Relaxed structures: C2/m Ni3Sn4(100) on P-31m CaSb2O6(10-12)

5 cells of Ni3Sn4(100) on 2 of CaSb2O6(10-12), with [001] along [1-210]; the film is strained by +2.7% and +1.0% in the plane and −1.4% along its normal. The learned potential PET-MAD placed the film on the substrate, for up to three pairs of terminations. DFT then relaxed up to 6 Å on each side of the interface, with the rest of the substrate held and the rest of the film rigid, and the same atoms of each slab alone.

The interface (18 Ca, 30 Ni, 108 O, 36 Sb and 40 Sn atoms), relaxed in r2SCAN+rVV10:
232
Lattice="5.2529 0 0 0 20.7531 0 0 0 44.8" pbc="T T F"
O 0.465 4.649 6.939
O 0.465 15.026 6.939
O 4.795 1.276 7.107
O 4.795 11.652 7.107
Sb 0.31 2.856 7.71
O 3.603 6.506 7.715
Sb 0.31 13.233 7.71
O 3.603 16.882 7.715
Ca 5.187 9.666 8.13
Ca 5.187 20.043 8.13
O 1.991 2.406 8.317
O 0.934 7.487 8.266
O 1.991 12.783 8.317
O 0.934 17.863 8.266
Sb 5.198 5.731 8.553
Sb 5.198 16.107 8.553
O 4.58 3.854 9.089
O 3.241 9.002 9.127
O 4.58 14.23 9.089
O 3.241 19.378 9.127
Sb 2.6 7.085 9.306
Sb 2.6 17.462 9.306
O 1.619 5.382 9.604
O 1.619 15.759 9.604
O 0.94 0.024 10.031
O 0.94 10.4 10.031
Ca 2.639 3.29 10.23
O 4.266 6.444 10.214
Ca 2.639 13.667 10.23
O 4.266 16.821 10.214
O 3.605 1.064 10.593
O 3.605 11.441 10.593
Sb 2.615 9.729 10.887
Sb 2.615 20.105 10.887
O 1.91 7.878 11.03
O 1.91 18.255 11.03
O 0.698 2.525 11.426
O 0.698 12.902 11.426
Sb 5.244 0.677 11.654
Sb 5.244 11.054 11.654
O 4.281 9.319 11.907
O 4.281 19.695 11.907
O 3.606 4.025 12.228
O 3.606 14.401 12.228
Ca 5.237 7.164 12.303
Ca 5.237 17.541 12.303
O 1.66 0.017 12.523
O 1.66 10.393 12.523
O 0.966 5.055 12.796
O 0.966 15.431 12.796
Sb 0 3.338 13.1
Sb 0 13.715 13.1
O 4.559 1.484 13.327
O 4.559 11.861 13.327
O 3.32 6.522 13.601
O 3.32 16.899 13.601
Sb 2.626 4.668 13.829
Sb 2.626 15.045 13.829
O 1.66 2.952 14.132
O 1.66 13.328 14.132
O 0.966 7.99 14.406
O 0.966 18.366 14.406
Ca 2.626 0.809 14.558
Ca 2.626 11.186 14.558
O 4.287 4.005 14.71
O 4.287 14.382 14.71
O 3.593 9.044 14.984
O 3.593 19.42 14.984
Sb 2.626 7.327 15.287
Sb 2.626 17.704 15.287
O 1.933 5.473 15.515
O 1.933 15.849 15.515
O 0.694 0.135 15.789
O 0.694 10.511 15.789
Sb 0 8.657 16.016
Sb 0 19.033 16.016
O 4.287 6.94 16.32
O 4.287 17.317 16.32
O 3.593 1.602 16.593
O 3.593 11.978 16.593
Ca 0 4.798 16.745
Ca 0 15.175 16.745
O 1.66 7.994 16.898
O 1.66 18.371 16.898
O 0.966 2.656 17.171
O 0.966 13.032 17.171
Sb 0 0.939 17.474
Sb 0 11.316 17.474
O 4.559 9.462 17.702
O 4.559 19.838 17.702
O 3.32 4.123 17.976
O 3.32 14.5 17.976
Sb 2.626 2.269 18.204
Sb 2.626 12.646 18.204
O 1.66 0.552 18.507
O 1.66 10.929 18.507
O 0.966 5.591 18.781
O 0.966 15.967 18.781
Ca 2.626 8.787 18.933
Ca 2.626 19.163 18.933
O 4.287 1.606 19.085
O 4.287 11.983 19.085
O 3.593 6.645 19.359
O 3.593 17.021 19.359
Sb 2.626 4.928 19.662
Sb 2.626 15.305 19.662
O 1.933 3.074 19.89
O 1.933 13.45 19.89
O 0.694 8.112 20.163
O 0.694 18.489 20.163
Sb 0 6.258 20.391
Sb 0 16.634 20.391
O 4.287 4.541 20.694
O 4.287 14.918 20.694
O 3.579 9.605 20.879
O 3.571 19.959 21.011
Ca 5.236 2.44 21.118
Ca 0.004 12.794 21.092
O 1.659 5.614 21.271
O 1.664 15.979 21.274
O 0.929 10.655 21.475
O 0.941 0.267 21.595
Sb 5.226 8.925 21.775
Sb 5.245 19.293 21.861
O 4.523 7.096 22.055
O 4.553 17.448 22.08
O 3.317 12.097 22.283
O 3.271 1.756 22.353
Sb 2.593 10.252 22.464
Sb 2.613 20.658 22.615
O 1.633 8.561 22.799
O 1.627 18.942 22.975
O 0.904 3.246 23.173
O 0.978 13.514 23.159
O 4.242 9.588 23.343
Ca 2.684 16.725 23.394
O 4.267 19.958 23.491
O 3.556 4.345 23.628
Ca 2.73 6.651 23.582
O 3.585 14.564 23.787
Sb 2.591 2.659 24.01
Sb 2.65 12.835 23.991
O 1.953 10.989 24.192
O 1.972 0.745 24.326
O 0.673 16.003 24.406
O 0.696 5.859 24.555
Sb 5.186 4.032 24.755
Sb 0.019 14.167 24.774
O 4.256 2.239 25.003
O 4.299 12.435 25.043
Ca 5.249 0.206 25.348
Ca 5.225 10.179 25.263
O 3.807 7.809 25.563
O 1.656 13.343 25.633
O 3.486 17.154 25.61
O 1.621 3.357 25.655
O 1.257 8.43 25.698
Sb 0.107 17.004 26.107
Sb 0.151 6.893 26.22
O 4.254 4.757 26.28
O 4.872 14.953 26.535
O 5.164 19.168 26.695
Ni 2.538 8.444 27.086
Ni 2.565 4.348 27.223
Ni 2.364 17.105 27.236
Ni 2.26 12.742 27.349
Sn 3.553 10.667 28.101
Sn 3.367 14.852 28.09
Sn 3.624 2.248 28.188
Sn 3.643 19.139 28.184
Sn 3.413 6.474 28.349
Ni 1.145 19.139 28.306
Sn 0.758 0.687 29.069
Sn 0.778 4.418 29.099
Sn 0.823 8.652 29.154
Sn 0.617 12.72 29.18
Sn 0.733 16.804 29.279
Ni 3.411 8.633 29.735
Ni 3.28 12.755 29.69
Ni 3.361 16.877 29.713
Ni 3.415 4.415 29.779
Ni 3.307 0.325 29.912
Ni 4.928 6.539 30.49
Ni 4.846 10.682 30.526
Ni 4.841 14.807 30.477
Ni 4.822 18.994 30.491
Ni 4.873 2.427 30.603
Sn 2.216 10.69 31.013
Sn 2.146 18.996 30.959
Sn 2.243 2.444 31.08
Sn 2.231 6.527 31.087
Sn 2.216 14.785 31.067
Sn 4.551 0.305 32.173
Sn 4.536 4.494 32.197
Sn 4.512 8.608 32.177
Sn 4.502 12.763 32.166
Sn 4.49 16.931 32.17
Ni 0.65 2.396 33.008
Ni 0.65 6.547 33.008
Ni 0.65 10.698 33.008
Ni 0.65 14.848 33.008
Ni 0.65 18.999 33.008
Sn 2.022 0.319 33.86
Sn 2.022 4.47 33.86
Sn 2.022 8.62 33.86
Sn 2.022 12.771 33.86
Sn 2.022 16.921 33.86
Sn 4.405 2.395 35.042
Sn 4.405 6.545 35.042
Sn 4.405 10.696 35.042
Sn 4.405 14.846 35.042
Sn 4.405 18.997 35.042
Ni 1.752 2.393 35.444
Ni 1.752 6.543 35.444
Ni 1.752 10.694 35.444
Ni 1.752 14.844 35.444
Ni 1.752 18.995 35.444
Ni 3.294 0.319 36.187
Ni 3.294 4.47 36.187
Ni 3.294 8.62 36.187
Ni 3.294 12.771 36.187
Ni 3.294 16.922 36.187
Sn 0.631 0.318 36.934
Sn 0.631 4.469 36.934
Sn 0.631 8.619 36.934
Sn 0.631 12.77 36.934
Sn 0.631 16.921 36.934
Sn 2.838 2.39 37.859
Sn 2.838 6.541 37.859
Sn 2.838 10.692 37.859
Sn 2.838 14.842 37.859
Sn 2.838 18.993 37.859

The strained slab of C2/m Ni3Sn4(100) alone (30 Ni and 40 Sn atoms), relaxed in r2SCAN+rVV10:
70
Lattice="5.2529 0 0 0 20.7531 0 0 0 24" pbc="T T F"
Ni 2.562 8.647 6.834
Ni 2.561 12.747 6.837
Ni 2.577 4.463 6.865
Ni 2.629 17.128 6.888
Sn 4.145 19.089 7.338
Sn 3.679 2.324 7.396
Sn 3.773 6.567 7.424
Sn 3.833 10.696 7.399
Sn 3.64 14.897 7.403
Ni 1.563 19.108 7.901
Sn 0.759 0.643 8.299
Sn 0.669 4.489 8.409
Sn 0.704 8.634 8.434
Sn 0.684 12.787 8.412
Sn 0.7 16.777 8.426
Ni 3.309 0.298 9.055
Ni 3.366 4.493 9.203
Ni 3.348 8.641 9.193
Ni 3.352 12.802 9.179
Ni 3.373 16.924 9.209
Ni 4.853 2.413 9.824
Ni 4.884 6.579 9.81
Ni 4.884 10.716 9.796
Ni 4.887 14.831 9.786
Ni 4.884 19.023 9.86
Sn 2.23 2.441 10.33
Sn 2.21 6.557 10.309
Sn 2.21 10.722 10.301
Sn 2.228 14.847 10.341
Sn 2.252 19.007 10.341
Sn 4.574 0.335 11.436
Sn 4.567 4.501 11.502
Sn 4.559 8.643 11.491
Sn 4.564 12.778 11.493
Sn 4.574 16.94 11.494
Ni 0.689 2.413 12.308
Ni 0.689 6.564 12.308
Ni 0.689 10.714 12.308
Ni 0.689 14.865 12.308
Ni 0.689 19.016 12.308
Sn 2.061 0.336 13.16
Sn 2.061 4.486 13.16
Sn 2.061 8.637 13.16
Sn 2.061 12.787 13.16
Sn 2.061 16.938 13.16
Sn 4.444 2.411 14.341
Sn 4.444 6.562 14.341
Sn 4.444 10.713 14.341
Sn 4.444 14.863 14.341
Sn 4.444 19.014 14.341
Ni 1.791 2.409 14.744
Ni 1.791 6.56 14.744
Ni 1.791 10.71 14.744
Ni 1.791 14.861 14.744
Ni 1.791 19.012 14.744
Ni 3.333 0.336 15.486
Ni 3.333 4.487 15.486
Ni 3.333 8.637 15.486
Ni 3.333 12.788 15.486
Ni 3.333 16.938 15.486
Sn 0.67 0.335 16.233
Sn 0.67 4.486 16.233
Sn 0.67 8.636 16.233
Sn 0.67 12.787 16.233
Sn 0.67 16.937 16.233
Sn 2.877 2.407 17.159
Sn 2.877 6.558 17.159
Sn 2.877 10.708 17.159
Sn 2.877 14.859 17.159
Sn 2.877 19.01 17.159

The interface (18 Ca, 30 Ni, 108 O, 36 Sb and 40 Sn atoms), relaxed in r2SCAN+rVV10:
232
Lattice="5.2529 0 0 0 20.7531 0 0 0 44.8" pbc="T T F"
O 0.465 4.649 6.931
O 0.465 15.026 6.931
O 4.795 1.276 7.098
O 4.795 11.652 7.098
Sb 0.31 2.856 7.701
O 3.603 6.506 7.707
Sb 0.31 13.233 7.701
O 3.603 16.882 7.707
Ca 5.187 9.666 8.122
Ca 5.187 20.043 8.122
O 1.991 2.406 8.309
O 0.934 7.487 8.258
O 1.991 12.783 8.309
O 0.934 17.863 8.258
Sb 5.198 5.731 8.545
Sb 5.198 16.107 8.545
O 4.58 3.854 9.081
O 3.241 9.002 9.118
O 4.58 14.23 9.081
O 3.241 19.378 9.118
Sb 2.6 7.085 9.297
Sb 2.6 17.462 9.297
O 1.619 5.382 9.596
O 1.619 15.759 9.596
O 0.94 0.024 10.023
O 0.94 10.4 10.023
Ca 2.639 3.29 10.222
O 4.266 6.444 10.206
Ca 2.639 13.667 10.222
O 4.266 16.821 10.206
O 3.605 1.064 10.585
O 3.605 11.441 10.585
Sb 2.615 9.729 10.879
Sb 2.615 20.105 10.879
O 1.91 7.878 11.022
O 1.91 18.255 11.022
O 0.698 2.525 11.418
O 0.698 12.902 11.418
Sb 5.244 0.677 11.646
Sb 5.244 11.054 11.646
O 4.281 9.319 11.898
O 4.281 19.695 11.898
O 3.606 4.025 12.22
O 3.606 14.401 12.22
Ca 5.237 7.164 12.294
Ca 5.237 17.541 12.294
O 1.66 0.017 12.514
O 1.66 10.393 12.514
O 0.966 5.055 12.788
O 0.966 15.431 12.788
Sb 0 3.338 13.092
Sb 0 13.715 13.092
O 4.559 1.484 13.319
O 4.559 11.861 13.319
O 3.32 6.522 13.593
O 3.32 16.899 13.593
Sb 2.626 4.668 13.821
Sb 2.626 15.045 13.821
O 1.66 2.952 14.124
O 1.66 13.328 14.124
O 0.966 7.99 14.398
O 0.966 18.366 14.398
Ca 2.626 0.809 14.55
Ca 2.626 11.186 14.55
O 4.287 4.005 14.702
O 4.287 14.382 14.702
O 3.593 9.044 14.976
O 3.593 19.42 14.976
Sb 2.626 7.327 15.279
Sb 2.626 17.704 15.279
O 1.933 5.473 15.507
O 1.933 15.849 15.507
O 0.694 0.135 15.78
O 0.694 10.511 15.78
Sb 0 8.657 16.008
Sb 0 19.033 16.008
O 4.287 6.94 16.311
O 4.287 17.317 16.311
O 3.593 1.602 16.585
O 3.593 11.978 16.585
Ca 0 4.798 16.737
Ca 0 15.175 16.737
O 1.66 7.994 16.889
O 1.66 18.371 16.889
O 0.966 2.656 17.163
O 0.966 13.032 17.163
Sb 0 0.939 17.466
Sb 0 11.316 17.466
O 4.559 9.462 17.694
O 4.559 19.838 17.694
O 3.32 4.123 17.968
O 3.32 14.5 17.968
Sb 2.626 2.269 18.195
Sb 2.626 12.646 18.195
O 1.66 0.552 18.499
O 1.66 10.929 18.499
O 0.966 5.591 18.772
O 0.966 15.967 18.772
Ca 2.626 8.787 18.924
Ca 2.626 19.163 18.924
O 4.287 1.606 19.077
O 4.287 11.983 19.077
O 3.593 6.645 19.35
O 3.593 17.021 19.35
Sb 2.626 4.928 19.654
Sb 2.626 15.305 19.654
O 1.933 3.074 19.881
O 1.933 13.45 19.881
O 0.694 8.112 20.155
O 0.694 18.489 20.155
Sb 0 6.258 20.383
Sb 0 16.634 20.383
O 4.287 4.541 20.686
O 4.287 14.918 20.686
O 3.615 9.594 20.909
O 3.555 19.954 20.972
Ca 5.207 2.41 21.077
Ca 0.039 12.806 21.113
O 1.663 5.62 21.266
O 1.66 15.97 21.263
O 0.915 0.254 21.545
O 0.969 10.65 21.516
Sb 0.009 8.916 21.806
Sb 5.221 19.287 21.837
O 4.543 7.084 22.062
O 4.53 17.447 22.055
O 3.244 1.732 22.313
O 3.366 12.094 22.284
Sb 2.643 10.247 22.499
Sb 2.58 20.633 22.57
O 1.679 8.548 22.813
O 1.606 18.924 22.928
O 0.834 3.231 23.086
O 1.033 13.542 23.197
O 4.293 9.582 23.399
Ca 2.669 16.716 23.367
O 3.478 4.301 23.541
Ca 2.641 6.55 23.491
O 4.23 19.947 23.457
O 3.665 14.594 23.791
Sb 2.508 2.618 23.946
Sb 2.73 12.878 23.981
O 2.042 11.011 24.227
O 1.891 0.727 24.251
O 0.667 16.077 24.365
O 0.589 5.824 24.529
Sb 5.098 3.99 24.66
Sb 0.094 14.242 24.837
O 4.155 2.248 25
O 4.372 12.475 25.055
Ca 5.172 0.174 25.346
Ca 0.093 10.347 25.316
O 1.512 3.317 25.555
O 1.785 13.394 25.63
O 3.409 17.162 25.592
O 3.582 7.534 25.651
O 1.011 8.36 25.699
Sb 0.055 17.137 26.077
O 4.125 4.794 26.16
Sb 5.245 6.731 26.239
O 0.179 19.119 26.538
O 5.014 14.946 26.629
Sn 2.434 8.49 27.265
Sn 2.541 4.332 27.577
Sn 2.363 12.712 27.646
Sn 2.539 16.908 27.589
Sn 2.527 0.424 27.688
Ni 1.157 19.06 28.243
Ni 1.186 6.418 28.32
Ni 1.039 14.831 28.29
Ni 1.182 10.61 28.395
Ni 1.196 2.374 28.521
Sn 4.999 8.601 29.119
Sn 4.928 12.688 29.066
Sn 4.992 0.337 29.18
Sn 4.975 4.378 29.22
Sn 4.984 16.925 29.272
Sn 2.713 6.521 30.274
Sn 2.599 14.821 30.27
Sn 2.645 18.998 30.264
Sn 2.731 2.343 30.417
Sn 2.698 10.637 30.364
Ni 0.061 6.522 30.733
Ni 0.054 10.666 30.777
Ni 5.206 14.784 30.763
Ni 0.001 18.995 30.778
Ni 0.077 2.353 30.881
Ni 3.822 0.269 31.639
Ni 3.799 4.467 31.626
Ni 3.813 8.569 31.561
Ni 3.777 12.745 31.564
Ni 3.725 16.896 31.581
Sn 1.163 0.266 32.108
Sn 1.161 4.461 32.081
Sn 1.159 8.579 32.072
Sn 1.144 12.736 32.062
Sn 1.116 16.895 32.099
Sn 4.125 2.364 33.264
Sn 4.125 6.514 33.264
Sn 4.125 10.665 33.264
Sn 4.125 14.816 33.264
Sn 4.125 18.966 33.264
Ni 2.737 0.288 34.054
Ni 2.737 4.439 34.054
Ni 2.737 8.589 34.054
Ni 2.737 12.74 34.054
Ni 2.737 16.89 34.054
Sn 1.359 2.362 34.85
Sn 1.359 6.513 34.85
Sn 1.359 10.663 34.85
Sn 1.359 14.814 34.85
Sn 1.359 18.964 34.85
Sn 4.17 0.283 36.204
Sn 4.17 4.434 36.204
Sn 4.17 8.585 36.204
Sn 4.17 12.735 36.204
Sn 4.17 16.886 36.204
Ni 1.565 0.286 36.448
Ni 1.565 4.437 36.448
Ni 1.565 8.588 36.448
Ni 1.565 12.738 36.448
Ni 1.565 16.889 36.448
Ni 0.049 2.359 37.081
Ni 0.049 6.51 37.081
Ni 0.049 10.66 37.081
Ni 0.049 14.811 37.081
Ni 0.049 18.962 37.081
Sn 2.563 2.362 37.851
Sn 2.563 6.512 37.851
Sn 2.563 10.663 37.851
Sn 2.563 14.813 37.851
Sn 2.563 18.964 37.851

The strained slab of C2/m Ni3Sn4(100) alone (30 Ni and 40 Sn atoms), relaxed in r2SCAN+rVV10:
70
Lattice="5.2529 0 0 0 20.7531 0 0 0 24" pbc="T T F"
Sn 2.307 0.302 6.898
Sn 2.307 4.452 6.898
Sn 2.307 8.603 6.898
Sn 2.307 12.753 6.898
Sn 2.306 16.904 6.898
Ni 1.116 2.377 7.756
Ni 1.116 6.527 7.757
Ni 1.116 10.678 7.757
Ni 1.116 14.829 7.756
Ni 1.116 18.979 7.756
Sn 4.85 0.301 8.387
Sn 4.85 4.452 8.387
Sn 4.85 8.603 8.387
Sn 4.85 12.753 8.387
Sn 4.85 16.904 8.387
Sn 2.69 2.377 9.633
Sn 2.69 6.527 9.633
Sn 2.69 10.678 9.633
Sn 2.69 14.829 9.633
Sn 2.69 18.979 9.633
Ni 0.018 2.377 10.056
Ni 0.018 6.527 10.056
Ni 0.018 10.678 10.056
Ni 0.018 14.829 10.056
Ni 0.018 18.979 10.056
Ni 3.808 0.301 10.915
Ni 3.808 4.452 10.915
Ni 3.808 8.603 10.915
Ni 3.808 12.753 10.915
Ni 3.808 16.904 10.915
Sn 1.141 0.301 11.354
Sn 1.14 4.452 11.354
Sn 1.14 8.603 11.354
Sn 1.14 12.753 11.354
Sn 1.141 16.904 11.354
Sn 4.118 2.377 12.55
Sn 4.118 6.528 12.55
Sn 4.118 10.678 12.55
Sn 4.118 14.829 12.55
Sn 4.118 18.98 12.55
Ni 2.729 0.301 13.339
Ni 2.729 4.452 13.339
Ni 2.729 8.603 13.339
Ni 2.729 12.753 13.339
Ni 2.729 16.904 13.339
Sn 1.352 2.375 14.136
Sn 1.352 6.526 14.136
Sn 1.352 10.677 14.136
Sn 1.352 14.827 14.136
Sn 1.352 18.978 14.136
Sn 4.162 0.297 15.49
Sn 4.162 4.447 15.49
Sn 4.162 8.598 15.49
Sn 4.162 12.749 15.49
Sn 4.162 16.899 15.49
Ni 1.557 0.3 15.734
Ni 1.557 4.45 15.734
Ni 1.557 8.601 15.734
Ni 1.557 12.752 15.734
Ni 1.557 16.902 15.734
Ni 0.041 2.372 16.367
Ni 0.041 6.523 16.367
Ni 0.041 10.674 16.367
Ni 0.041 14.824 16.367
Ni 0.041 18.975 16.367
Sn 2.555 2.375 17.136
Sn 2.555 6.526 17.136
Sn 2.555 10.676 17.136
Sn 2.555 14.827 17.136
Sn 2.555 18.978 17.136

The interface (18 Ca, 30 Ni, 108 O, 36 Sb and 40 Sn atoms), relaxed in r2SCAN+rVV10:
232
Lattice="5.2529 0 0 0 20.7531 0 0 0 44.8" pbc="T T F"
O 0.465 4.649 6.857
O 0.465 15.026 6.857
O 4.795 1.276 7.025
O 4.795 11.652 7.025
Sb 0.31 2.856 7.628
O 3.603 6.506 7.634
Sb 0.31 13.233 7.628
O 3.603 16.882 7.634
Ca 5.187 9.666 8.048
Ca 5.187 20.043 8.048
O 1.991 2.406 8.235
O 0.934 7.487 8.184
O 1.991 12.783 8.235
O 0.934 17.863 8.184
Sb 5.198 5.731 8.471
Sb 5.198 16.107 8.471
O 4.58 3.854 9.008
O 3.241 9.002 9.045
O 4.58 14.23 9.008
O 3.241 19.378 9.045
Sb 2.6 7.085 9.224
Sb 2.6 17.462 9.224
O 1.619 5.382 9.522
O 1.619 15.759 9.522
O 0.94 0.024 9.949
O 0.94 10.4 9.949
Ca 2.639 3.29 10.148
O 4.266 6.444 10.133
Ca 2.639 13.667 10.148
O 4.266 16.821 10.133
O 3.605 1.064 10.512
O 3.605 11.441 10.512
Sb 2.615 9.729 10.805
Sb 2.615 20.105 10.805
O 1.91 7.878 10.948
O 1.91 18.255 10.948
O 0.698 2.525 11.344
O 0.698 12.902 11.344
Sb 5.244 0.677 11.572
Sb 5.244 11.054 11.572
O 4.281 9.319 11.825
O 4.281 19.695 11.825
O 3.606 4.025 12.146
O 3.606 14.401 12.146
Ca 5.237 7.164 12.221
Ca 5.237 17.541 12.221
O 1.66 0.017 12.441
O 1.66 10.393 12.441
O 0.966 5.055 12.715
O 0.966 15.431 12.715
Sb 0 3.338 13.018
Sb 0 13.715 13.018
O 4.559 1.484 13.246
O 4.559 11.861 13.246
O 3.32 6.522 13.519
O 3.32 16.899 13.519
Sb 2.626 4.668 13.747
Sb 2.626 15.045 13.747
O 1.66 2.952 14.05
O 1.66 13.328 14.05
O 0.966 7.99 14.324
O 0.966 18.366 14.324
Ca 2.626 0.809 14.476
Ca 2.626 11.186 14.476
O 4.287 4.005 14.628
O 4.287 14.382 14.628
O 3.593 9.044 14.902
O 3.593 19.42 14.902
Sb 2.626 7.327 15.205
Sb 2.626 17.704 15.205
O 1.933 5.473 15.433
O 1.933 15.849 15.433
O 0.694 0.135 15.707
O 0.694 10.511 15.707
Sb 0 8.657 15.935
Sb 0 19.033 15.935
O 4.287 6.94 16.238
O 4.287 17.317 16.238
O 3.593 1.602 16.512
O 3.593 11.978 16.512
Ca 0 4.798 16.664
Ca 0 15.175 16.664
O 1.66 7.994 16.816
O 1.66 18.371 16.816
O 0.966 2.656 17.09
O 0.966 13.032 17.09
Sb 0 0.939 17.393
Sb 0 11.316 17.393
O 4.559 9.462 17.62
O 4.559 19.838 17.62
O 3.32 4.123 17.894
O 3.32 14.5 17.894
Sb 2.626 2.269 18.122
Sb 2.626 12.646 18.122
O 1.66 0.552 18.425
O 1.66 10.929 18.425
O 0.966 5.591 18.699
O 0.966 15.967 18.699
Ca 2.626 8.787 18.851
Ca 2.626 19.163 18.851
O 4.287 1.606 19.003
O 4.287 11.983 19.003
O 3.593 6.645 19.277
O 3.593 17.021 19.277
Sb 2.626 4.928 19.58
Sb 2.626 15.305 19.58
O 1.933 3.074 19.808
O 1.933 13.45 19.808
O 0.694 8.112 20.082
O 0.694 18.489 20.082
Sb 0 6.258 20.309
Sb 0 16.634 20.309
O 4.287 4.541 20.613
O 4.287 14.918 20.613
O 3.575 9.576 20.813
O 3.635 20.014 20.834
Ca 0.028 2.454 21.02
Ca 0.009 12.809 21.032
O 1.663 5.616 21.191
O 1.659 15.967 21.202
O 0.962 0.312 21.441
O 0.914 10.637 21.405
Sb 5.226 8.912 21.709
Sb 0.015 19.312 21.753
O 4.54 7.076 21.988
O 4.57 17.457 22.02
O 3.259 12.098 22.143
O 3.329 1.834 22.21
Sb 2.591 10.239 22.384
Sb 2.646 20.71 22.412
O 1.627 8.548 22.742
O 1.73 18.965 22.694
O 1.008 3.324 23.111
O 0.941 13.559 23.159
O 4.224 9.544 23.294
O 4.28 20.058 23.312
Ca 2.539 16.782 23.403
Ca 2.775 6.643 23.502
O 3.654 4.401 23.694
O 3.592 14.554 23.804
Sb 2.696 2.653 23.904
Sb 2.634 12.839 23.868
O 2.016 0.78 24.14
O 1.923 10.989 24.083
O 0.832 5.824 24.645
Sb 0.051 3.994 24.736
O 0.639 15.871 24.706
O 4.301 12.234 24.777
O 4.354 2.229 24.924
Sb 5.218 14.029 24.866
O 0.579 18.71 25.135
Ca 0.092 0.08 25.204
Ca 0.064 10.186 25.189
O 1.755 3.295 25.577
O 3.917 7.558 25.565
O 1.724 13.271 25.586
O 1.406 8.434 25.69
O 3.316 17.071 25.698
Sb 0.007 17.21 26.047
Sb 0.326 6.886 26.292
O 4.503 4.643 26.437
O 4.489 14.083 26.674
Sn 2.788 8.595 27.337
Sn 2.624 4.249 27.524
Sn 2.669 13.056 27.561
Sn 2.727 0.307 27.662
Sn 2.736 16.955 27.767
Ni 0.129 12.973 28.216
Ni 0.181 0.349 28.339
Ni 0.141 4.439 28.327
Ni 0.087 8.623 28.31
Ni 1.611 6.528 28.433
Ni 0.258 17.001 28.395
Ni 1.692 10.73 28.74
Ni 1.699 2.378 29.01
Sn 4.295 10.826 29.073
Ni 1.802 14.911 29.072
Ni 1.736 19.053 29.059
Sn 4.299 2.39 29.318
Sn 4.148 6.509 29.294
Sn 4.341 19.061 29.342
Sn 4.39 14.966 29.442
Sn 1.417 8.652 30.478
Sn 1.441 0.357 30.642
Sn 1.348 4.532 30.571
Sn 1.371 12.776 30.55
Sn 1.423 16.979 30.712
Ni 2.789 10.734 31.252
Ni 2.796 2.468 31.391
Ni 2.742 6.594 31.367
Ni 2.817 14.871 31.442
Ni 2.84 19.04 31.428
Sn 4.192 8.67 32.13
Sn 4.194 0.38 32.205
Sn 4.168 4.527 32.184
Sn 4.181 12.784 32.183
Sn 4.194 16.962 32.224
Sn 1.214 2.442 33.361
Sn 1.214 6.593 33.361
Sn 1.214 10.744 33.361
Sn 1.214 14.894 33.361
Sn 1.214 19.045 33.361
Ni 3.858 2.438 33.858
Ni 3.858 6.589 33.858
Ni 3.858 10.739 33.858
Ni 3.858 14.89 33.858
Ni 3.858 19.041 33.858
Ni 0.084 0.366 34.607
Ni 0.084 4.516 34.607
Ni 0.084 8.667 34.607
Ni 0.084 12.818 34.607
Ni 0.084 16.968 34.607
Sn 2.74 0.366 35.137
Sn 2.74 4.516 35.137
Sn 2.74 8.667 35.137
Sn 2.74 12.818 35.137
Sn 2.74 16.968 35.137
Sn 4.94 2.438 36.346
Sn 4.94 6.589 36.346
Sn 4.94 10.74 36.346
Sn 4.94 14.89 36.346
Sn 4.94 19.041 36.346
Ni 1.151 0.362 36.991
Ni 1.151 4.512 36.991
Ni 1.151 8.663 36.991
Ni 1.151 12.813 36.991
Ni 1.151 16.964 36.991
Sn 2.344 2.435 37.864
Sn 2.344 6.585 37.864
Sn 2.344 10.736 37.864
Sn 2.344 14.887 37.864
Sn 2.344 19.037 37.864

The strained slab of C2/m Ni3Sn4(100) alone (30 Ni and 40 Sn atoms), relaxed in r2SCAN+rVV10:
70
Lattice="5.2529 0 0 0 20.7531 0 0 0 24" pbc="T T F"
Sn 2.751 0.46 6.962
Sn 2.751 4.611 6.962
Sn 2.751 8.761 6.962
Sn 2.751 12.912 6.962
Sn 2.751 17.063 6.962
Ni 0.233 0.46 7.637
Ni 0.234 4.611 7.637
Ni 0.234 8.761 7.637
Ni 0.233 12.912 7.637
Ni 0.234 17.062 7.637
Ni 1.746 2.536 8.266
Ni 1.746 6.686 8.266
Ni 1.746 10.837 8.266
Ni 1.746 14.988 8.266
Ni 1.746 19.138 8.266
Sn 4.367 2.535 8.521
Sn 4.367 6.686 8.521
Sn 4.367 10.837 8.521
Sn 4.367 14.987 8.521
Sn 4.367 19.138 8.521
Sn 1.499 0.46 9.895
Sn 1.499 4.611 9.895
Sn 1.499 8.761 9.895
Sn 1.499 12.912 9.895
Sn 1.499 17.063 9.895
Ni 2.894 2.535 10.638
Ni 2.894 6.686 10.638
Ni 2.894 10.837 10.638
Ni 2.894 14.987 10.638
Ni 2.894 19.138 10.638
Sn 4.278 0.46 11.457
Sn 4.278 4.61 11.457
Sn 4.278 8.761 11.457
Sn 4.278 12.911 11.457
Sn 4.278 17.062 11.457
Sn 1.32 2.537 12.63
Sn 1.32 6.688 12.63
Sn 1.32 10.839 12.63
Sn 1.32 14.989 12.63
Sn 1.32 19.14 12.63
Ni 3.964 2.533 13.127
Ni 3.964 6.684 13.127
Ni 3.964 10.835 13.127
Ni 3.964 14.985 13.127
Ni 3.964 19.136 13.127
Ni 0.19 0.461 13.875
Ni 0.19 4.612 13.875
Ni 0.19 8.762 13.875
Ni 0.19 12.913 13.875
Ni 0.19 17.063 13.875
Sn 2.846 0.461 14.406
Sn 2.846 4.611 14.406
Sn 2.846 8.762 14.406
Sn 2.846 12.913 14.406
Sn 2.846 17.063 14.406
Sn 5.046 2.534 15.615
Sn 5.046 6.684 15.615
Sn 5.046 10.835 15.615
Sn 5.046 14.985 15.615
Sn 5.046 19.136 15.615
Ni 1.258 0.457 16.26
Ni 1.258 4.607 16.26
Ni 1.258 8.758 16.26
Ni 1.258 12.909 16.26
Ni 1.258 17.059 16.26
Sn 2.45 2.53 17.133
Sn 2.45 6.681 17.133
Sn 2.45 10.831 17.133
Sn 2.45 14.982 17.133
Sn 2.45 19.132 17.133
